Relaxed surfaces of CY5Se4 (R-3m)

Miller indices refer to the conventional cell with roughly a = 3.9 Å, c = 49.3 Å. A slab's termination, or an adsorbate's site, needn't be the most stable one. Unless it was free, the lattice is the bulk crystal's, which may come from another functional.

A (1 0 -1 10) slab (4 C, 16 Se and 20 Y atoms), relaxed in r2SCAN+rVV10 with the first 20 atoms held:
40
Lattice="3.89 0 0 0 20.2873 0 0 0 24.1664" pbc="T T F"
Y 1.945 14.867 10.456
Se 0 8.493 10.647
Y 1.945 10.548 10.63
Se 0 12.636 10.59
Y 1.945 2.281 10.731
Se 0 4.335 10.714
Y 1.945 6.414 10.68
C 0 16.558 10.68
Se 0 0.193 10.77
Y 1.945 18.249 10.905
Y 0 16.732 13.261
Y 0 12.412 13.436
Se 1.945 14.501 13.396
Y 0 4.146 13.537
Se 1.945 6.2 13.52
Y 0 8.279 13.486
Se 1.945 10.358 13.453
C 1.945 18.423 13.486
Se 1.945 2.057 13.576
Y 0 20.113 13.711
Se 1.945 6.534 7.604
Se 1.945 10.722 7.624
Se 1.945 2.377 7.656
Se 1.945 18.596 7.761
Y 0 8.611 7.936
Y 0 13.169 7.864
Y 0 4.447 8.02
Y 0 0.344 8.051
C 1.945 14.686 8.105
Y 0 16.46 8.239
Y 1.945 18.521 15.928
C 0 0.007 16.062
Y 1.945 10.247 16.146
Y 1.945 14.349 16.116
Y 1.945 6.082 16.231
Y 1.945 1.525 16.302
Se 0 16.385 16.405
Se 0 3.971 16.542
Se 0 12.316 16.51
Se 0 8.16 16.562

A (10-17) slab (4 C, 16 Se and 20 Y atoms), relaxed in r2SCAN+rVV10 with the first 15 atoms held:
40
Lattice="3.89 0 0 -1.945 18.635 0 0 0 27.3149" pbc="T T F"
Y 0 0.217 11.658
Se 1.945 2.443 11.861
Y 0 4.513 12.136
Se 1.945 6.547 12.428
Y 0 8.607 12.708
Se 1.945 10.667 12.988
Y 0 12.701 13.281
Se 1.945 14.771 13.556
Y 0 16.997 13.759
C 0 0 14.236
Y 1.945 1.638 14.712
Se 0 3.864 14.915
Y 1.945 5.934 15.19
Se 0 7.968 15.483
Y 1.945 10.028 15.763
Y 0 14.393 7.976
C 1.945 15.752 8.456
Se 0 1.015 8.62
Y 0 17.506 8.848
Se 0 5.034 9.097
Y 1.945 2.987 9.188
Se 0 9.096 9.7
Y 1.945 7.004 9.764
Y 1.945 11.108 10.182
Se 0 13.241 10.51
Y 1.945 15.539 10.834
C 0 17.252 11.235
Se 0 12.088 15.984
Y 1.945 14.08 16.373
Se 0 16.176 16.608
Y 1.945 18.421 16.857
C 1.945 1.526 17.06
Y 0 2.968 17.557
Se 1.945 5.34 18.132
Y 0 7.475 18.15
Y 0 11.568 18.65
Se 1.945 9.468 18.777
Se 1.945 13.582 19.344
Y 0 15.771 19.33
Se 1.945 17.613 19.738
